Relaxed surfaces of SrSnF6 (P42/m)

Miller indices refer to the conventional cell with roughly a = 5.1 Å, c = 9.0 Å. A slab's termination, or an adsorbate's site, needn't be the most stable one. Unless it was free, the lattice is the bulk crystal's, which may come from another functional.

A (102) slab (48 F, 8 Sn and 8 Sr atoms), relaxed in r2SCAN+rVV10:
64
Lattice="5.1287 0 0 0 13.6617 0 0 0 29.1413" pbc="T T F"
F 1.421 0.84 7.88
F 4.121 6.673 8.326
F 1.78 8.617 8.297
F 3.701 2.402 8.888
F 3.32 13.049 9.162
F 1.858 5.84 9.327
Sn 2.349 1.115 9.53
Sn 2.839 7.584 9.52
Sr 4.911 4.592 9.593
F 4.006 9.199 9.765
Sr 4.954 11.441 9.826
F 1.247 2.703 9.984
F 0.9 13.655 10.459
F 4.005 6.646 10.884
F 1.599 7.983 11.006
F 1.793 10.744 11.004
F 3.268 1.022 11.275
F 3.654 3.811 11.429
F 4.038 11.854 12.031
F 1.311 5.272 12.144
F 3.507 9.177 12.564
F 1.507 2.567 12.683
Sr 5.115 0.762 12.823
Sr 0.115 7.482 12.865
Sn 2.509 10.846 12.856
F 1.472 12.495 13.004
Sn 2.631 4.12 13.076
F 3.818 5.629 13.486
F 1.001 9.809 13.637
F 3.973 2.935 13.983
F 3.501 13.6 14.381
F 1.76 6.979 14.532
F 3.368 10.902 14.61
F 1.628 4.281 14.76
F 1.156 1.284 15.159
F 4.128 8.072 15.504
F 1.311 12.252 15.656
Sn 2.498 0.099 16.065
F 3.657 5.386 16.138
Sr 0.014 3.457 16.319
Sn 2.619 7.035 16.285
Sr 5.014 10.399 16.276
F 3.621 1.652 16.459
F 1.622 8.704 16.578
F 3.818 12.609 16.997
F 1.091 6.027 17.11
F 1.475 0.409 17.712
F 1.86 3.198 17.866
F 3.336 7.137 18.138
F 3.53 9.898 18.135
F 1.124 11.235 18.257
F 4.228 4.226 18.682
F 3.882 1.516 19.157
Sr 0.175 6.44 19.315
F 1.123 8.682 19.376
Sr 0.218 13.289 19.549
Sn 2.78 3.104 19.612
Sn 2.289 10.297 19.621
F 3.271 12.041 19.815
F 1.809 4.832 19.98
F 1.427 1.817 20.253
F 3.348 9.264 20.844
F 1.008 11.208 20.816
F 3.708 3.379 21.262

A (102) slab (48 F, 8 Sn and 8 Sr atoms), relaxed in r2SCAN+rVV10 with the first 26 atoms held:
64
Lattice="5.1287 0 0 0 13.6617 0 0 0 29.1774" pbc="T T F"
F 4.144 11.811 12.063
F 1.396 2.5 12.44
F 3.416 9.093 12.649
Sr 0 0.62 12.895
Sn 2.564 4.035 12.895
Sr 0 7.45 12.895
Sn 2.564 10.866 12.895
F 1.713 12.638 13.141
F 3.733 5.57 13.35
F 0.985 9.92 13.727
F 3.824 2.849 13.938
F 1.396 4.291 14.475
F 1.713 6.997 14.493
F 3.416 10.884 14.684
F 3.733 13.59 14.702
F 1.305 1.37 15.239
F 4.144 7.961 15.451
F 1.396 12.311 15.827
F 3.416 5.243 16.036
Sn 2.564 0.184 16.283
Sr 0 3.6 16.283
Sn 2.564 7.015 16.283
Sr 0 10.431 16.283
F 1.713 8.787 16.529
F 3.733 1.719 16.738
F 0.985 6.07 17.114
F 1.032 13.623 8.253
F 4.254 6.866 8.379
F 1.86 8.852 8.388
F 3.481 1.869 8.479
F 1.962 5.971 9.158
F 3.186 12.742 9.346
Sn 2.236 0.853 9.538
Sn 2.899 7.711 9.544
F 1.149 2.521 9.678
Sr 0.006 4.736 9.681
Sr 0.056 11.517 9.651
F 4.071 9.292 9.894
F 0.911 13.586 10.76
F 3.995 6.658 10.888
F 1.579 7.921 11.003
F 1.753 10.731 11.115
F 3.336 1.035 11.18
F 3.587 3.79 11.238
F 1.258 5.183 11.894
F 3.87 12.698 17.283
F 1.542 0.429 17.939
F 1.793 3.184 17.997
F 3.375 7.15 18.063
F 3.55 9.96 18.175
F 1.133 11.223 18.29
F 4.217 4.295 18.418
F 1.058 8.589 19.284
F 3.98 1.698 19.5
Sr 5.072 6.364 19.526
Sr 5.123 13.145 19.497
Sn 2.892 3.366 19.64
Sn 2.229 10.17 19.633
F 1.943 5.139 19.831
F 3.167 11.91 20.02
F 1.648 2.35 20.698
F 3.269 9.029 20.789
F 0.875 11.015 20.798
F 4.097 4.258 20.924

A (112) slab (48 F, 8 Sn and 8 Sr atoms), relaxed in r2SCAN+rVV10 with the first 24 atoms held:
64
Lattice="7.2531 0 0 0 11.5774 0 0 0 27.8047" pbc="T T F"
F 1.428 3.565 11.814
F 3.85 0.924 12.225
F 1.62 10.692 12.313
Sn 0 4.761 12.489
Sn 3.627 10.55 12.489
F 5.634 10.408 12.665
F 3.403 8.599 12.753
F 5.825 5.958 13.164
F 0.224 8.116 13.353
F 1.428 5.678 13.513
F 3.853 3.747 13.751
Sr 0 0.731 13.902
Sr 3.627 6.52 13.902
F 7.027 3.504 14.053
F 2.198 1.573 14.292
F 3.403 10.712 14.451
F 5.055 1.293 14.641
F 5.246 8.42 15.139
F 0.224 10.229 15.052
Sn 3.627 2.489 15.316
Sn 0 8.278 15.316
F 2.007 8.136 15.492
F 7.029 6.327 15.58
F 2.198 3.686 15.99
F 0.13 1.062 7.783
F 4 7.173 7.923
F 1.62 5.936 8.785
Sr 6.493 5.381 9.012
F 0.281 3.341 9.291
F 4.111 4.855 9.271
F 5.299 1.85 9.563
Sn 3.255 6.694 9.632
Sn 7.232 1.375 9.657
F 7.035 10.993 9.957
F 1.919 1.374 10.054
F 5.139 7.248 10.233
F 2.071 8.172 10.154
F 3.986 10.171 10.636
Sr 3.6 2.921 10.961
F 0.248 6.16 11.072
Sr 7.146 8.997 11.184
F 5.852 4.095 11.263
F 3.131 5.872 11.422
F 6.928 1.527 11.631
F 3.952 5.724 16.174
F 0.496 1.379 16.383
F 5.027 3.156 16.542
Sr 3.733 9.831 16.621
F 3.378 1.091 16.733
Sr 0.026 4.33 16.844
F 6.894 8.657 17.168
F 5.741 0.003 17.572
F 1.555 10.656 17.651
F 1.708 5.876 17.751
F 3.845 7.835 17.848
Sn 3.648 5.876 18.147
Sn 0.372 0.557 18.173
F 5.58 5.4 18.241
F 6.769 2.395 18.534
F 3.345 3.91 18.514
Sr 4.386 1.87 18.792
F 2.007 1.314 19.019
F 6.88 0.077 19.882
F 3.497 6.189 20.022

A (001) slab (48 F, 8 Sn and 8 Sr atoms), relaxed in r2SCAN+rVV10:
64
Lattice="7.2531 0 0 0 7.2531 0 0 0 33.4475" pbc="T T F"
F 4.667 0.813 8.576
F 7.235 2.329 8.604
F 0.018 4.924 8.604
F 2.586 6.44 8.576
Sr 0 0 8.787
Sn 3.627 0 10.038
Sn 0 3.627 10.106
F 1.937 3.369 10.277
F 5.316 3.884 10.277
F 1.684 0.53 10.46
F 5.569 6.723 10.46
F 4.006 1.472 11.258
F 6.937 2.057 11.284
F 0.316 5.196 11.284
F 3.247 5.781 11.258
Sr 3.627 3.627 12.168
Sr 0 0 12.512
F 1.389 3.398 13.136
F 5.864 3.855 13.136
F 2.261 0.264 13.193
F 4.992 6.989 13.193
F 7.009 1.63 14.533
Sn 0 3.627 14.499
F 0.244 5.623 14.533
Sn 3.627 0 14.567
F 3.884 1.989 14.562
F 3.369 5.265 14.562
F 1.412 3.377 15.833
F 5.841 3.876 15.833
F 2.182 0.241 15.873
F 5.071 7.012 15.873
Sr 3.627 3.627 16.644
Sr 0 0 16.804
F 3.868 1.444 17.574
F 7.004 2.215 17.615
F 0.249 5.038 17.615
F 3.385 5.809 17.574
Sn 3.627 0 18.881
F 1.638 0.257 18.886
F 1.996 3.382 18.915
Sn 0 3.627 18.949
F 5.257 3.871 18.915
F 5.615 6.996 18.886
F 3.891 1.365 20.254
F 7.024 2.237 20.312
F 0.229 5.016 20.312
F 3.362 5.888 20.254
Sr 3.627 3.627 20.936
Sr 0 0 21.279
F 2.154 0.38 22.189
F 1.569 3.31 22.163
F 5.684 3.943 22.163
F 5.099 6.873 22.189
F 4.157 1.942 22.988
F 3.096 5.311 22.988
F 6.996 1.69 23.171
F 0.257 5.563 23.171
Sn 0 3.627 23.342
Sn 3.627 0 23.409
Sr 3.627 3.627 24.661
F 1.297 3.608 24.844
F 5.956 3.645 24.844
F 2.814 1.041 24.872
F 4.439 6.213 24.872

A (102) slab (72 F, 12 Sn and 12 Sr atoms), relaxed in r2SCAN+rVV10 with the first 32 atoms held:
96
Lattice="5.1287 0 0 0 13.6617 0 0 0 35.9165" pbc="T T F"
F 3.416 10.884 14.666
F 3.733 13.59 14.684
F 1.305 1.37 15.221
F 4.144 7.961 15.433
F 1.396 12.311 15.809
F 3.416 5.243 16.018
Sn 2.564 0.184 16.264
Sr 0 3.6 16.264
Sn 2.564 7.015 16.264
Sr 0 10.431 16.264
F 1.713 8.787 16.511
F 3.733 1.719 16.72
F 0.985 6.07 17.096
F 3.824 12.66 17.307
F 1.396 0.44 17.845
F 1.713 3.146 17.863
F 3.416 7.033 18.054
F 3.733 9.739 18.072
F 1.305 11.181 18.609
F 4.144 4.11 18.82
F 1.396 8.461 19.197
F 3.416 1.392 19.406
Sn 2.564 3.164 19.652
Sr 0 6.58 19.652
Sn 2.564 9.995 19.652
Sr 0 13.411 19.652
F 1.713 4.937 19.898
F 3.733 11.53 20.107
F 0.985 2.219 20.484
F 3.824 8.81 20.695
F 1.396 10.251 21.232
F 1.713 12.957 21.25
F 1.403 0.757 7.965
F 4.105 6.774 8.345
F 1.775 8.779 8.37
F 3.73 2.373 8.904
F 3.32 13.049 9.249
F 1.816 5.954 9.275
Sn 2.82 7.67 9.545
Sn 2.358 1.132 9.583
Sr 4.934 4.653 9.613
F 4.014 9.26 9.824
Sr 5.001 11.485 9.842
F 1.281 2.761 9.934
F 0.909 0.04 10.557
F 3.964 6.681 10.892
F 1.579 8.042 11.042
F 1.82 10.844 11.073
F 3.281 1.046 11.331
F 3.634 3.789 11.385
F 1.283 5.265 11.998
F 4.113 11.885 12.109
F 1.429 2.563 12.61
F 3.509 9.21 12.585
Sr 5.099 0.735 12.896
Sr 0.064 7.486 12.889
Sn 2.554 10.889 12.912
Sn 2.568 4.112 12.996
F 1.62 12.593 13.142
F 3.776 5.597 13.419
F 1.009 9.898 13.684
F 3.842 2.911 13.99
F 1.748 7.022 14.487
F 1.43 4.362 14.57
F 3.698 5.817 21.347
F 3.381 3.157 21.429
F 1.287 7.268 21.926
F 4.12 0.282 22.233
F 1.353 4.583 22.498
F 3.509 11.248 22.774
Sn 2.561 6.068 22.92
Sr 5.065 2.694 23.028
Sr 0.03 9.444 23.021
Sn 2.575 12.952 23.004
F 1.62 0.97 23.331
F 3.7 7.617 23.306
F 1.016 11.956 23.807
F 3.846 4.915 23.918
F 1.495 6.391 24.532
F 1.848 9.134 24.585
F 3.308 12.997 24.843
F 3.55 2.137 24.874
F 1.164 3.499 25.024
F 4.22 10.139 25.36
F 3.847 7.418 25.983
F 1.114 0.92 26.093
Sr 0.127 12.356 26.074
Sr 0.195 5.527 26.303
Sn 2.77 9.047 26.333
Sn 2.309 2.51 26.371
F 3.312 4.225 26.642
F 1.808 10.792 26.667
F 1.399 7.807 27.012
F 3.354 1.4 27.546
F 1.024 3.405 27.571
F 3.726 9.422 27.951
